Relaxed structures from a DFT study of gaseous InHEt; name: ethylhydridoindium

They can include metastable forms and fragments. An ion may have rearranged or come apart. Learned potentials proposed many of the starting structures.

The neutral form of InHEt (2 C, 6 H and 1 In atoms, doublet), relaxed in ωB97X-D3(BJ):
9
pbc="F F F"
In -0.877 -0.398 -1.831
H -0.316 -0.103 -3.476
C -0.17 -0.099 1.24
C 0.391 0.191 -0.15
H -1.12 0.416 1.403
H -0.357 -1.167 1.381
H 0.517 0.221 2.03
H 1.347 -0.32 -0.309
H 0.584 1.26 -0.287

The cation of InHEt (2 C, 6 H and 1 In atoms, charge +1, singlet), relaxed in ωB97X-D3(BJ):
9
pbc="F F F"
In -0.307 -0.121 -1.903
H -1.062 -0.469 -3.351
C -0.25 -0.141 1.128
C 0.608 0.3 -0.066
H -1.213 0.373 1.158
H -0.431 -1.217 1.133
H 0.279 0.105 2.051
H 1.576 -0.206 -0.087
H 0.799 1.376 -0.062

The anion of InHEt (2 C, 6 H and 1 In atoms, charge -1, singlet), relaxed in ωB97X-D3(BJ):
9
pbc="F F F"
In -1.127 -0.541 -1.814
H -0.032 0.055 -3.237
C -0.137 -0.091 1.221
C 0.335 0.169 -0.21
H -1.099 0.402 1.412
H -0.31 -1.161 1.39
H 0.56 0.25 2.004
H 1.299 -0.325 -0.395
H 0.51 1.242 -0.371
